Relaxed structures from a DFT study of interstitial H in amorphous In-Ga oxide (In:Ga = 3:1)

They can include metastable forms and reference structures, such as a clean host or a free molecule. Learned potentials proposed many of the starting structures, and made any amorphous part.

A periodic cell (Ga18HIn54O108, charge +1), relaxed in r2SCAN:
181
Lattice="13.272 0 0 0 13.272 0 0 0 13.272" pbc="T T T"
O 7.994 12.896 0.016
O 8.691 7.297 0.12
O 5.158 13.011 0.338
O 3.34 2.325 0.399
O 5.978 2.446 0.365
O 9.186 9.84 0.364
O 11.415 2.767 0.459
O 8.523 4.721 0.477
O 3.64 5.225 0.455
O 1.101 6.964 0.503
O 3.461 10.403 0.748
In 12.192 0.5 0.794
O 5.925 7.27 0.869
Ga 12.752 10.679 0.915
In 9.544 11.779 0.991
In 12.755 4.178 1.215
O 6.244 10.523 1.202
O 11.265 5.751 1.322
Ga 7.416 6.123 1.262
In 12.544 7.55 1.349
In 6.829 0.752 1.363
In 9.573 2.758 1.424
In 4.749 3.744 1.531
O 1.516 3.951 1.64
Ga 9.184 8.571 1.72
In 4.981 8.933 1.942
In 2.094 1.847 1.999
O 11.427 11.412 1.965
In 4.224 11.997 1.959
In 2.3 5.983 2.089
O 0.145 9.447 2.121
O 6.428 4.798 2.212
O 0.325 0.735 2.38
O 10.669 1.046 2.368
O 10.918 8.387 2.355
O 3.217 7.911 2.615
O 8.018 1.897 2.657
O 8.556 6.846 2.656
Ga 10.122 5.788 2.781
O 8.514 12.227 2.755
O 5.826 13.19 3.03
O 2.965 0.087 3.063
O 3.767 2.754 3.097
O 12.237 3.715 3.132
O 9.406 4.135 3.07
O 0.477 6.66 3.136
O 8.259 9.335 3.193
In 6.936 11.009 3.294
O 3.796 5.345 3.503
O 4.845 10.613 3.498
In 11.661 10.102 3.618
In 12.184 1.768 3.725
In 7.467 3.721 3.68
O 5.949 7.965 3.715
In 1.554 8.705 3.687
O 2.057 10.764 3.9
In 9.143 0.452 3.998
In 1.103 12.687 4.034
In 4.718 1.241 4.247
Ga 7.719 7.855 4.252
In 12.911 5.111 4.451
O 10.84 6.107 4.476
Ga 3.476 3.918 4.69
In 4.422 6.978 4.667
O 12.545 11.786 4.753
O 5.976 3.003 4.897
O 0.477 1.174 4.976
O 1.589 4.321 4.964
O 13.169 9.128 5.031
O 10.824 1.034 5.103
O 10.444 9.338 5.119
O 7.854 6.104 5.242
In 3.659 11.3 5.152
O 2.614 7.739 5.475
O 7.954 1.054 5.62
O 3.3 2.275 5.648
O 7.162 11.001 5.587
Ga 9.55 5.425 5.707
O 9.72 11.981 5.695
O 4.701 13.043 5.787
O 9.083 3.67 5.881
In 11.609 7.802 5.862
O 12.277 3.584 5.961
O 8.05 8.607 6.045
Ga 9.069 10.278 5.994
Ga 11.393 12.658 6.101
O 3.889 5.134 6.213
O 13.086 6.34 6.213
Ga 0.334 10.561 6.184
O 1.704 11.909 6.195
In 1.06 2.616 6.275
In 1.886 5.856 6.481
O 5.479 7.431 6.548
In 6.771 12.89 6.455
In 10.612 2.413 6.71
In 7.275 2.8 6.725
O 4.311 10.111 6.656
Ga 6.945 6.368 6.899
In 6.254 9.41 6.862
O 10.343 6.354 7.089
O 12.342 11.401 7.31
In 3.901 1.267 7.444
O 6.484 4.64 7.431
In 3.047 8.71 7.444
O 11.515 0.68 7.506
O 5.975 1.376 7.655
In 12.274 4.99 7.727
O 1.179 9.704 7.72
O 1.064 4.195 7.772
Ga 4.675 4.623 7.836
O 11.584 8.646 7.83
O 1.753 1.35 7.896
O 9.395 10.092 8.025
O 1.979 7.002 8.188
In 1.561 12.511 8.175
O 11.029 3.529 8.412
O 7.078 12.365 8.45
O 3.896 3.135 8.521
O 7.756 6.923 8.482
In 9.604 7.885 8.46
Ga 11.321 10.43 8.521
O 8.367 2.44 8.587
O 3.595 12.705 8.591
In 0.222 8.132 8.853
O 6.108 9.904 8.894
O 4.804 5.777 9.279
O 12.396 6.366 9.264
In 1.926 3.108 9.372
O 3.749 8.539 9.417
In 5.201 11.754 9.421
In 11.784 0.462 9.502
In 7.003 1.109 9.542
In 8.668 11.502 9.581
O 10.804 11.81 9.686
In 9.655 3.464 9.905
O 0.415 12.56 9.973
In 6.724 6 10.146
In 3.013 6.634 10.051
O 12.332 9.58 10.066
O 0.109 2.004 10.152
H 5.359 3.126 10.284
Ga 5.265 8.983 10.306
O 8.546 0.106 10.495
O 9.759 8.35 10.59
O 1.999 4.868 10.675
O 10.653 1.669 10.806
O 5.962 2.582 10.821
O 1.076 7.541 10.787
O 8.35 4.824 10.86
O 5.737 13.179 10.88
O 2.818 2.229 11.113
In 13.106 5.84 11.129
O 6.5 7.889 11.099
O 11.081 4.529 11.216
O 7.72 10.639 11.219
O 4.829 10.568 11.316
In 13.254 11.002 11.332
In 1.367 0.689 11.423
Ga 11.391 8.617 11.424
O 1.858 10.16 11.653
In 12.2 2.785 11.754
O 3.759 7.504 11.947
Ga 9.34 0.657 12.017
O 5.908 5.232 12.007
In 8.186 8.807 12.01
O 2.987 12.85 11.972
In 4.503 1.197 12.144
O 11.696 7.038 12.306
Ga 3.293 11.096 12.316
In 7.222 3.625 12.37
O 0.218 4.373 12.526
In 9.963 5.72 12.546
In 1.937 8.331 12.539
In 6.434 11.647 12.532
In 2.283 3.838 12.589
O 12.277 9.616 12.728
O 8.732 2.216 12.78
Ga 4.873 6.427 12.894
O 10.658 12.969 12.892
O 0.365 1.606 12.954
O 0.121 12.07 13.176

A periodic cell (Ga18HIn54O108, charge +1), relaxed in HSE06:
181
Lattice="13.272 0 0 0 13.272 0 0 0 13.272" pbc="T T T"
O 7.978 12.884 0.031
O 8.687 7.308 0.103
O 5.155 13.014 0.32
O 3.318 2.32 0.396
O 5.97 2.455 0.365
O 9.172 9.846 0.368
O 11.412 2.792 0.452
O 8.524 4.737 0.46
O 3.636 5.215 0.466
O 1.081 6.969 0.536
In 12.197 0.466 0.796
O 3.491 10.457 0.779
O 5.907 7.274 0.879
Ga 12.714 10.637 0.918
In 9.527 11.775 1.003
In 12.754 4.179 1.205
Ga 7.411 6.13 1.246
O 6.252 10.519 1.211
In 6.824 0.768 1.341
O 11.29 5.765 1.342
In 9.594 2.73 1.42
In 4.745 3.737 1.515
In 12.57 7.536 1.461
O 1.508 3.958 1.631
Ga 9.187 8.568 1.715
In 2.104 1.864 2.022
In 4.974 8.953 1.954
O 11.404 11.384 1.971
In 4.241 12.034 1.972
In 2.304 5.992 2.103
O 6.425 4.787 2.188
O 0.14 9.455 2.158
O 0.344 0.739 2.365
O 10.697 1.04 2.362
O 10.918 8.409 2.355
O 8.042 1.873 2.638
O 8.558 6.84 2.64
O 3.201 7.936 2.613
Ga 10.112 5.772 2.775
O 8.518 12.219 2.775
O 9.398 4.119 3.042
O 5.813 13.24 3.001
O 2.965 0.105 3.071
O 3.773 2.781 3.097
O 12.268 3.702 3.129
O 0.492 6.653 3.164
O 8.251 9.321 3.188
In 6.948 10.998 3.291
O 3.781 5.377 3.527
O 4.864 10.653 3.503
In 7.466 3.692 3.625
In 11.664 10.113 3.642
In 12.202 1.757 3.708
O 5.932 7.976 3.725
In 1.571 8.733 3.713
O 2.069 10.784 3.941
In 9.153 0.441 4.006
In 1.112 12.694 4.042
In 4.728 1.264 4.246
Ga 7.706 7.858 4.253
In 12.907 5.101 4.453
O 10.842 6.088 4.465
Ga 3.463 3.941 4.693
In 4.42 6.993 4.689
O 12.56 11.799 4.752
O 6.027 2.977 4.877
O 0.508 1.196 4.95
O 1.586 4.327 4.976
O 13.175 9.138 5.045
O 10.842 1.031 5.086
O 10.456 9.332 5.132
O 7.872 6.131 5.25
In 3.676 11.321 5.161
O 2.614 7.735 5.486
O 7.983 1.041 5.636
O 3.327 2.293 5.644
O 7.156 11.021 5.595
Ga 9.555 5.434 5.708
O 9.734 11.97 5.669
O 4.715 13.059 5.775
O 9.109 3.676 5.893
In 11.616 7.805 5.882
O 12.302 3.578 5.965
O 8.032 8.635 6.037
Ga 9.072 10.279 5.998
Ga 11.395 12.65 6.098
O 3.876 5.138 6.228
O 13.078 6.328 6.208
Ga 0.338 10.56 6.211
O 1.697 11.905 6.238
In 1.076 2.62 6.269
In 1.879 5.861 6.485
O 5.497 7.432 6.544
In 6.778 12.902 6.463
O 4.292 10.072 6.618
In 10.644 2.415 6.682
In 7.303 2.799 6.718
In 6.24 9.421 6.845
Ga 6.952 6.366 6.899
O 10.336 6.385 7.076
O 12.315 11.382 7.299
In 3.924 1.29 7.437
O 6.48 4.634 7.387
O 11.508 0.678 7.5
In 3.031 8.711 7.457
O 5.989 1.386 7.647
In 12.289 4.971 7.72
O 1.162 9.664 7.725
O 1.069 4.184 7.772
Ga 4.688 4.622 7.834
O 1.776 1.368 7.884
O 11.574 8.638 7.854
O 9.389 10.097 8.027
O 1.982 6.993 8.191
In 1.59 12.555 8.188
O 10.999 3.548 8.379
O 3.898 3.139 8.52
O 7.765 6.907 8.485
In 9.588 7.899 8.454
Ga 11.314 10.426 8.528
O 7.081 12.379 8.457
O 8.334 2.461 8.614
O 3.619 12.722 8.569
In 0.214 8.113 8.859
O 6.064 9.932 8.866
O 12.423 6.333 9.246
O 4.825 5.761 9.287
In 1.936 3.11 9.371
O 3.756 8.513 9.415
In 5.207 11.778 9.431
In 11.78 0.454 9.492
In 6.995 1.122 9.548
In 8.664 11.52 9.589
O 10.788 11.819 9.67
In 9.653 3.465 9.889
In 3.024 6.614 10.041
O 0.424 12.54 9.966
O 0.103 1.991 10.136
O 12.341 9.586 10.073
In 6.73 6.016 10.164
H 5.368 3.134 10.305
Ga 5.266 9.003 10.288
O 8.523 0.111 10.511
O 9.754 8.391 10.574
O 2.027 4.854 10.678
O 10.648 1.658 10.791
O 5.96 2.583 10.839
O 1.061 7.503 10.778
O 8.347 4.819 10.854
O 5.722 13.195 10.875
O 2.803 2.219 11.115
In 13.077 5.816 11.121
O 6.505 7.914 11.077
O 11.067 4.498 11.211
O 7.703 10.645 11.213
O 4.822 10.577 11.313
In 0.013 10.979 11.343
In 1.355 0.689 11.407
Ga 11.39 8.608 11.415
In 12.186 2.765 11.748
O 1.865 10.128 11.706
Ga 9.334 0.66 12.021
O 5.933 5.254 12.029
O 3.728 7.463 11.952
In 8.193 8.82 12
O 2.962 12.836 11.954
In 4.477 1.18 12.138
O 11.655 7.001 12.237
Ga 3.294 11.092 12.339
In 7.225 3.628 12.375
O 0.22 4.352 12.506
In 9.95 5.713 12.525
In 1.904 8.275 12.517
In 6.43 11.64 12.545
In 2.28 3.839 12.587
O 12.29 9.578 12.722
O 8.718 2.206 12.8
O 0.305 1.559 12.911
Ga 4.863 6.422 12.908
O 10.631 12.977 12.922
O 0.083 12.027 13.182

A periodic cell (Ga18In54O108), relaxed in r2SCAN:
180
Lattice="13.272 0 0 0 13.272 0 0 0 13.272" pbc="T T T"
O 7.996 12.896 0.036
O 8.68 7.301 0.114
O 5.184 13.105 0.31
O 3.406 2.372 0.358
O 9.156 9.845 0.368
O 11.436 2.771 0.471
O 8.512 4.722 0.5
O 3.644 5.274 0.462
O 1.083 6.979 0.485
O 6.082 2.591 0.656
O 3.437 10.417 0.727
In 12.2 0.492 0.797
O 5.928 7.318 0.877
Ga 12.756 10.672 0.91
In 9.547 11.78 0.988
In 12.771 4.19 1.208
O 6.185 10.594 1.207
O 11.275 5.756 1.329
Ga 7.413 6.131 1.266
In 12.522 7.558 1.329
In 6.851 0.791 1.378
In 9.598 2.75 1.454
In 4.748 3.851 1.629
O 1.532 3.953 1.616
Ga 9.168 8.576 1.722
In 2.129 1.829 1.918
In 4.28 12.003 1.901
In 4.971 8.948 1.962
O 11.437 11.415 1.957
In 2.278 5.996 2.068
O 0.146 9.439 2.109
O 6.426 4.924 2.342
O 10.909 8.414 2.343
O 0.359 0.74 2.374
O 10.708 1.028 2.365
O 3.203 7.909 2.607
O 8.079 1.865 2.726
O 8.569 6.865 2.658
Ga 10.117 5.789 2.772
O 8.561 12.193 2.783
O 2.99 0.066 3.028
O 5.859 13.175 3.034
O 3.736 2.742 3.097
O 12.254 3.712 3.124
O 9.421 4.136 3.083
O 0.467 6.657 3.129
O 8.215 9.334 3.181
In 6.929 11.037 3.299
O 3.771 5.318 3.482
O 4.833 10.62 3.495
In 11.652 10.11 3.614
In 12.201 1.767 3.719
In 7.474 3.701 3.679
O 5.924 7.969 3.74
In 1.543 8.693 3.684
O 2.031 10.748 3.917
In 9.153 0.427 4.029
In 1.117 12.692 4.014
In 4.706 1.226 4.224
Ga 7.702 7.854 4.252
In 12.892 5.114 4.452
O 10.829 6.114 4.473
Ga 3.435 3.893 4.688
In 4.417 6.937 4.674
O 12.552 11.784 4.747
O 5.979 2.959 4.889
O 0.454 1.145 4.996
O 1.563 4.311 4.972
O 13.152 9.123 5.021
O 10.836 1.039 5.099
O 10.426 9.341 5.107
In 3.652 11.303 5.138
O 7.842 6.119 5.253
O 2.606 7.719 5.466
O 3.265 2.243 5.627
O 7.164 11.016 5.587
O 7.993 1.047 5.679
Ga 9.534 5.43 5.702
O 9.74 11.982 5.686
O 4.701 13.042 5.777
O 9.056 3.678 5.876
In 11.593 7.807 5.857
O 12.248 3.584 5.954
O 8.045 8.616 6.047
Ga 9.061 10.29 5.994
Ga 11.41 12.669 6.098
O 3.883 5.131 6.192
O 13.072 6.344 6.21
Ga 0.335 10.565 6.16
O 1.703 11.912 6.187
In 1.03 2.604 6.283
In 1.871 5.839 6.487
In 6.762 12.906 6.478
O 5.467 7.428 6.555
O 4.301 10.112 6.647
In 10.577 2.41 6.707
In 7.255 2.786 6.745
In 6.244 9.411 6.844
Ga 6.928 6.362 6.913
O 10.33 6.359 7.085
O 12.351 11.405 7.308
In 3.876 1.259 7.432
O 6.46 4.632 7.418
In 3.041 8.7 7.427
O 11.501 0.686 7.508
O 5.948 1.375 7.686
In 12.241 4.996 7.722
O 1.17 9.694 7.698
O 1.016 4.194 7.772
Ga 4.661 4.613 7.847
O 11.567 8.652 7.823
O 1.714 1.335 7.894
O 9.387 10.105 8.019
O 1.964 6.997 8.182
In 1.535 12.503 8.167
O 3.786 3.149 8.414
O 11.002 3.53 8.406
O 7.069 12.356 8.447
O 7.749 6.894 8.496
In 9.577 7.895 8.454
Ga 11.308 10.44 8.512
O 8.347 2.447 8.599
O 3.571 12.688 8.566
In 0.209 8.134 8.845
O 6.097 9.873 8.879
O 4.796 5.795 9.266
O 12.381 6.372 9.261
In 1.896 3.111 9.365
O 3.724 8.545 9.406
In 5.188 11.721 9.369
In 11.773 0.477 9.506
In 6.937 1.185 9.634
In 8.655 11.539 9.582
O 10.796 11.822 9.678
In 9.638 3.461 9.912
In 3.003 6.637 10.043
O 0.402 12.559 9.972
O 12.315 9.582 10.059
O 0.08 1.995 10.154
In 6.706 5.956 10.173
Ga 5.246 8.967 10.302
O 8.519 0.124 10.513
O 9.742 8.356 10.582
O 1.993 4.882 10.664
O 10.639 1.677 10.817
O 1.059 7.547 10.783
O 5.701 13.085 10.842
O 8.377 4.844 10.889
O 6.045 2.46 11.046
O 2.775 2.234 11.087
In 13.088 5.841 11.13
O 6.489 7.879 11.087
O 11.091 4.525 11.214
O 7.719 10.645 11.216
O 4.814 10.54 11.309
In 13.232 11.006 11.327
In 1.368 0.683 11.419
Ga 11.374 8.613 11.415
O 1.842 10.171 11.632
In 12.199 2.783 11.765
O 3.754 7.518 11.933
Ga 9.33 0.661 12.032
In 4.546 1.261 12.047
In 8.163 8.81 12.004
O 3.001 12.867 11.97
O 5.958 5.274 12.073
O 11.665 7.035 12.3
Ga 3.285 11.105 12.288
In 7.191 3.567 12.399
O 0.233 4.37 12.515
In 9.912 5.704 12.512
In 1.933 8.345 12.526
In 6.42 11.702 12.487
In 2.316 3.858 12.569
O 12.258 9.616 12.722
O 8.76 2.2 12.852
Ga 4.883 6.467 12.898
O 10.666 12.96 12.883
O 0.38 1.596 12.964
O 0.124 12.063 13.173

A periodic cell (Ga18HIn54O108, charge -1), relaxed in r2SCAN:
181
Lattice="13.272 0 0 0 13.272 0 0 0 13.272" pbc="T T T"
O 8.682 7.375 0.091
O 8.457 4.776 0.285
O 9.231 9.877 0.278
O 5.2 13.083 0.308
O 3.372 2.354 0.414
O 3.711 5.245 0.416
O 11.462 2.741 0.505
O 1.102 6.987 0.48
O 3.456 10.429 0.723
O 6.101 2.572 0.823
O 5.923 7.315 0.793
In 12.202 0.521 0.862
Ga 12.774 10.695 0.936
In 9.557 11.784 0.975
In 12.773 4.209 1.204
Ga 7.426 6.154 1.188
O 6.213 10.562 1.175
O 11.331 5.799 1.301
In 12.557 7.593 1.326
In 6.952 0.752 1.419
In 9.647 2.741 1.498
O 1.541 4.005 1.603
Ga 9.173 8.616 1.645
In 4.741 3.865 1.702
In 2.082 1.847 1.95
In 4.969 8.948 1.907
In 4.262 12.031 1.907
In 2.307 6.016 2.046
O 11.425 11.398 1.979
O 0.143 9.461 2.151
O 6.455 4.968 2.293
O 10.897 8.385 2.324
O 0.338 0.761 2.44
O 10.738 1.034 2.449
O 8.561 6.918 2.595
O 3.212 7.918 2.627
Ga 10.155 5.922 2.72
O 8.439 12.314 2.655
O 8.13 1.901 2.77
O 9.42 4.265 2.93
O 5.819 13.193 3.019
O 2.965 0.057 3.051
O 3.677 2.746 3.127
O 12.292 3.716 3.129
O 0.493 6.672 3.13
O 8.247 9.399 3.106
In 6.917 11.052 3.295
O 3.797 5.321 3.469
O 4.822 10.634 3.465
In 7.511 3.751 3.633
In 11.634 10.092 3.648
O 5.934 7.987 3.655
In 1.525 8.68 3.722
In 12.178 1.813 3.846
In 9.174 0.399 4.032
O 2.016 10.739 3.958
In 1.101 12.686 4.04
In 4.708 1.244 4.224
Ga 7.714 7.901 4.172
O 10.85 6.143 4.447
In 12.896 5.136 4.453
In 4.428 6.978 4.632
Ga 3.466 3.907 4.71
O 5.925 3.04 4.798
O 12.561 11.773 4.759
O 0.463 1.126 5.049
O 1.571 4.322 4.978
O 13.118 9.091 5.051
O 10.409 9.302 5.119
In 3.654 11.313 5.13
O 10.798 1.049 5.187
O 7.882 6.133 5.17
O 9.763 11.947 5.436
O 7.822 1.001 5.509
O 2.601 7.699 5.465
O 9.036 3.621 5.64
Ga 9.546 5.361 5.593
O 7.124 11.048 5.564
O 3.278 2.265 5.661
O 4.665 13.066 5.795
O 12.22 3.531 5.944
In 11.522 7.787 5.943
O 7.989 8.665 5.915
Ga 9.051 10.301 5.99
Ga 11.371 12.621 6.106
O 3.892 5.131 6.201
O 13.063 6.343 6.235
Ga 0.297 10.543 6.188
O 1.678 11.88 6.248
In 1.037 2.615 6.29
In 1.881 5.84 6.485
O 5.483 7.413 6.487
In 6.716 12.897 6.477
In 7.255 2.788 6.586
O 4.284 10.051 6.577
Ga 6.988 6.395 6.827
In 6.248 9.399 6.829
In 10.445 2.33 6.854
O 10.356 6.12 7.069
O 12.225 11.277 7.276
O 6.526 4.643 7.362
In 3 8.709 7.424
In 3.908 1.32 7.468
O 11.499 0.588 7.553
O 5.981 1.476 7.692
In 12.241 4.913 7.679
O 1.107 9.618 7.689
O 1.018 4.197 7.785
Ga 4.726 4.628 7.832
O 1.736 1.382 7.917
O 11.392 8.52 7.936
O 9.372 10.413 7.894
O 8.675 2.252 8.135
O 1.939 6.98 8.189
In 1.567 12.566 8.186
O 7.757 7.031 8.367
O 3.819 3.196 8.468
O 11.078 3.472 8.507
Ga 11.189 10.348 8.521
O 7.096 12.465 8.454
O 3.604 12.749 8.579
In 0.145 8.082 8.833
O 6.05 9.999 8.821
In 9.839 7.128 8.918
O 4.862 5.816 9.24
O 12.182 6.341 9.268
In 1.891 3.105 9.382
O 3.729 8.542 9.386
In 5.256 11.885 9.429
In 7.18 1.275 9.496
In 11.715 0.422 9.558
In 8.675 11.535 9.562
O 10.862 11.721 9.817
In 9.588 3.515 9.906
In 3.038 6.604 10.003
O 0.435 12.541 9.968
In 6.831 6.02 10.071
O 12.365 9.536 10.071
O 0.048 1.939 10.178
Ga 5.264 9.045 10.222
O 8.961 5.722 10.384
O 8.604 0.12 10.485
O 7.612 3.161 10.461
O 9.781 8.55 10.59
O 2.005 4.871 10.656
O 1.026 7.471 10.732
O 5.786 0.105 10.796
O 10.618 1.672 10.864
O 6.469 7.933 11.029
O 2.694 2.219 11.115
In 13.04 5.795 11.113
O 7.64 10.674 11.158
O 11.091 4.457 11.282
O 4.817 10.635 11.264
In 13.225 10.998 11.305
In 1.317 0.66 11.45
Ga 11.389 8.677 11.459
H 5.406 2.652 11.571
O 1.847 10.15 11.614
In 12.196 2.746 11.786
O 6.106 5.293 11.95
O 3.738 7.459 11.897
In 8.152 8.85 11.946
Ga 9.336 0.68 12.05
O 2.982 12.851 11.968
In 4.442 1.216 12.119
O 11.667 7.048 12.246
Ga 3.277 11.089 12.285
In 9.901 5.8 12.407
In 1.911 8.297 12.443
In 7.094 3.45 12.471
O 0.241 4.354 12.507
In 6.421 11.687 12.519
In 2.321 3.848 12.582
Ga 4.94 6.423 12.794
O 12.348 9.575 12.775
O 10.682 13.002 12.932
O 0.404 1.595 13.027
O 8.68 2.1 13.024
O 0.12 12.068 13.159
O 8.002 12.856 13.249

A periodic cell (Ga18HIn54O108, charge -1), relaxed in HSE06:
181
Lattice="13.272 0 0 0 13.272 0 0 0 13.272" pbc="T T T"
O 7.983 12.846 0.01
O 8.681 7.403 0.083
O 8.421 4.82 0.232
O 9.223 9.894 0.288
O 5.196 13.064 0.278
O 3.345 2.339 0.407
O 3.706 5.232 0.432
O 11.472 2.743 0.5
O 1.088 6.993 0.522
O 3.494 10.48 0.748
O 5.904 7.306 0.795
In 12.223 0.479 0.854
O 6.116 2.602 0.855
Ga 12.743 10.646 0.939
In 9.554 11.788 0.996
In 12.769 4.202 1.192
Ga 7.423 6.169 1.182
O 6.234 10.528 1.191
In 6.929 0.767 1.396
O 11.381 5.815 1.35
In 9.68 2.653 1.493
In 12.597 7.577 1.474
O 1.531 4.013 1.59
Ga 9.19 8.614 1.642
In 4.743 3.88 1.707
In 4.971 8.95 1.926
In 4.27 12.058 1.926
In 2.097 1.862 1.973
O 11.424 11.381 1.986
In 2.306 6.022 2.062
O 0.161 9.47 2.186
O 6.46 4.969 2.293
O 10.913 8.444 2.326
O 0.364 0.76 2.422
O 10.775 1.001 2.446
O 8.583 6.899 2.581
O 3.203 7.936 2.634
Ga 10.144 5.863 2.713
O 8.466 12.269 2.696
O 8.154 1.843 2.752
O 9.412 4.208 2.869
O 5.811 13.224 2.99
O 2.973 0.076 3.061
O 3.682 2.771 3.127
O 12.324 3.695 3.129
O 8.236 9.369 3.1
O 0.516 6.672 3.175
In 6.933 11.032 3.302
O 3.782 5.341 3.484
O 4.845 10.658 3.469
In 7.515 3.696 3.563
O 5.923 7.976 3.657
In 11.637 10.113 3.676
In 12.194 1.793 3.831
In 1.548 8.71 3.753
In 9.184 0.371 4.046
O 2.04 10.765 3.985
In 1.113 12.693 4.048
In 4.712 1.261 4.218
Ga 7.707 7.896 4.174
O 10.846 6.111 4.433
In 12.884 5.117 4.461
In 4.42 6.987 4.647
Ga 3.438 3.924 4.713
O 5.977 3.005 4.765
O 12.574 11.791 4.765
O 0.497 1.152 5.021
O 1.56 4.327 4.997
O 13.128 9.109 5.064
O 10.424 9.298 5.14
In 3.677 11.326 5.139
O 10.812 1.05 5.177
O 7.903 6.169 5.183
O 9.778 11.935 5.442
O 7.861 0.991 5.525
O 2.601 7.701 5.479
O 9.055 3.634 5.638
Ga 9.545 5.375 5.603
O 7.114 11.07 5.569
O 3.303 2.28 5.655
O 4.68 13.076 5.775
O 7.968 8.7 5.906
O 12.234 3.53 5.956
In 11.533 7.792 5.961
Ga 9.055 10.3 6.006
Ga 11.376 12.62 6.111
O 3.874 5.139 6.204
O 13.053 6.337 6.227
Ga 0.297 10.546 6.22
In 1.03 2.623 6.295
O 1.668 11.877 6.285
In 1.869 5.851 6.492
O 5.492 7.424 6.476
O 4.265 10.019 6.548
In 6.721 12.914 6.477
In 7.274 2.792 6.56
In 10.442 2.328 6.844
Ga 6.982 6.4 6.821
In 6.234 9.417 6.819
O 10.361 6.146 7.064
O 6.518 4.642 7.315
O 12.202 11.265 7.273
In 2.986 8.714 7.442
O 11.498 0.594 7.548
In 3.926 1.345 7.46
O 5.992 1.494 7.662
In 12.242 4.909 7.675
O 1.092 9.585 7.7
O 1.016 4.198 7.789
Ga 4.733 4.635 7.819
O 1.753 1.404 7.908
O 9.358 10.414 7.908
O 11.386 8.516 7.957
O 8.67 2.257 8.125
O 1.942 6.979 8.197
In 1.595 12.604 8.194
O 7.749 7.033 8.359
O 7.098 12.481 8.449
O 3.827 3.207 8.461
O 11.043 3.495 8.478
Ga 11.175 10.35 8.529
O 3.625 12.764 8.542
In 0.137 8.071 8.85
O 6.008 10.037 8.799
In 9.819 7.141 8.905
O 4.872 5.825 9.22
O 12.202 6.32 9.255
In 1.908 3.122 9.378
O 3.734 8.534 9.392
In 5.263 11.925 9.44
In 11.722 0.41 9.546
In 7.175 1.293 9.482
In 8.666 11.56 9.563
O 10.837 11.739 9.794
In 9.583 3.496 9.894
In 3.049 6.594 9.998
O 0.449 12.516 9.962
In 6.817 6.069 10.074
O 12.369 9.547 10.081
O 0.036 1.927 10.155
Ga 5.264 9.081 10.211
O 8.943 5.735 10.354
O 8.562 0.124 10.506
O 7.63 3.141 10.478
O 9.785 8.557 10.584
O 5.739 0.195 10.727
O 2.042 4.863 10.664
O 1.002 7.439 10.737
O 10.618 1.645 10.849
O 6.477 7.976 11.015
O 2.68 2.218 11.107
In 13.001 5.775 11.11
O 7.633 10.688 11.162
O 11.054 4.422 11.278
O 4.825 10.662 11.269
In 0.004 10.969 11.318
In 1.31 0.666 11.416
Ga 11.396 8.661 11.456
H 5.38 2.676 11.64
O 1.871 10.115 11.665
In 12.179 2.724 11.774
O 6.082 5.301 11.921
O 3.708 7.424 11.905
In 8.173 8.87 11.938
O 2.957 12.842 11.938
Ga 9.325 0.682 12.049
In 4.42 1.203 12.102
O 11.615 7.005 12.182
In 9.855 5.808 12.348
Ga 3.286 11.095 12.306
In 1.88 8.246 12.436
In 7.083 3.459 12.468
O 0.235 4.333 12.482
In 2.319 3.844 12.58
In 6.433 11.629 12.583
Ga 4.925 6.409 12.8
O 12.371 9.534 12.768
O 0.349 1.548 12.97
O 8.668 2.098 13.032
O 10.652 13.018 12.965
O 0.09 12.02 13.167
